Relaxed point defects in V3Ga2C (P4132)

Each is one defect in a periodic cell, named by the atoms that it adds and removes. Nearby atoms may have rearranged, and its site needn't be the most stable one. Unless it was free, the lattice is the bulk crystal's, which may come from another functional.

One interstitial He atom (C16Ga32HeV48), relaxed in r2SCAN with the lattice free:
97
Lattice="-6.6017 -6.6073 -6.5961 -6.6017 -6.6279 6.6167 -6.6342 6.6398 6.5961" pbc="T T T"
Ga -6.156 -6.157 -6.136
V -7.977 -6.871 -4.073
V -5.773 -5.229 -3.531
V -9.069 -4.648 -3.009
Ga -10.347 -7.055 -2.831
V -4.685 -3.019 -2.506
C -7.37 -5.744 -2.395
V -7.084 -3.845 -1.54
Ga -11.114 -5.409 -1.192
V -8.506 -6.347 -0.806
C -5.766 -2.441 -0.822
He -6.043 -4.698 -0.654
Ga -9.5 -3.73 -0.453
V -10.736 -7.995 -0.274
V -4.117 -1.366 -0.279
V -10.785 -1.348 -0.28
V -7.454 -1.916 0.276
Ga -6.168 0.454 0.445
Ga -12.763 -6.156 0.463
V -11.83 -10.211 0.825
C -9.09 -7.462 0.831
V -11.858 -3.575 0.822
C -9.114 -0.817 0.806
C -2.467 -0.824 0.844
V -5.2 -3.507 0.937
Ga -7.811 -4.541 1.174
V -10.189 -5.796 1.378
V -10.216 0.84 1.358
V -3.592 0.827 1.37
V -9.626 -9.114 1.94
V -9.652 -2.482 1.916
V -3.023 -2.475 1.936
Ga -12.006 -7.809 2.105
Ga -12.066 -1.19 2.094
Ga -5.416 -1.18 2.121
V -14.611 -6.868 2.459
V -7.983 -6.919 2.484
C -10.748 -4.138 2.473
V -7.993 -0.281 2.457
C -4.145 2.471 2.475
Ga -13.692 -9.423 2.796
Ga -7.072 -2.867 2.831
Ga -13.691 -2.852 2.854
V -5.789 -5.261 3.016
V -12.403 -5.237 3.023
V -5.8 1.368 3.015
V -15.704 -4.666 3.574
V -9.095 -4.701 3.578
V -9.107 1.917 3.562
Ga -10.348 -0.534 3.678
Ga -10.363 -7.079 3.761
C -14.056 -5.789 4.12
C -7.438 -5.808 4.129
V -11.302 -3.05 4.131
V -4.691 -3.041 4.132
C -7.447 0.82 4.122
V -4.723 3.583 4.11
Ga -15.392 -8.664 4.483
Ga -15.336 -2.082 4.506
Ga -8.704 -2.136 4.503
Ga -8.754 4.516 4.499
V -12.96 -7.448 4.686
V -12.937 -0.836 4.684
V -6.327 -0.829 4.675
V -13.507 -4.152 5.235
V -6.89 -4.154 5.229
V -6.909 2.476 5.224
Ga -10.926 1.044 5.342
Ga -17.748 -5.394 5.416
Ga -11.12 -5.433 5.408
V -8.538 -6.356 5.79
V -15.166 -6.32 5.785
C -12.409 -2.5 5.789
C -5.796 -2.487 5.781
V -8.508 0.25 5.783
C -5.819 4.138 5.768
Ga -16.085 -3.747 6.146
Ga -9.513 2.864 6.147
Ga -9.467 -3.783 6.152
V -10.756 -1.402 6.332
V -14.075 -1.961 6.886
V -7.45 -1.947 6.88
V -7.467 4.701 6.874
Ga -12.766 0.264 7.172
V -11.857 -3.616 7.433
C -9.112 -0.834 7.43
Ga -14.437 -4.528 7.797
Ga -7.812 -4.532 7.804
Ga -7.83 2.113 7.78
V -10.229 0.834 7.952
V -9.656 -2.498 8.52
Ga -12.02 -1.291 8.78
C -17.36 -4.129 9.075
C -10.743 2.481 9.092
Ga -13.722 -2.887 9.465
Ga -10.394 -0.416 10.357
V -12.973 -0.827 11.294
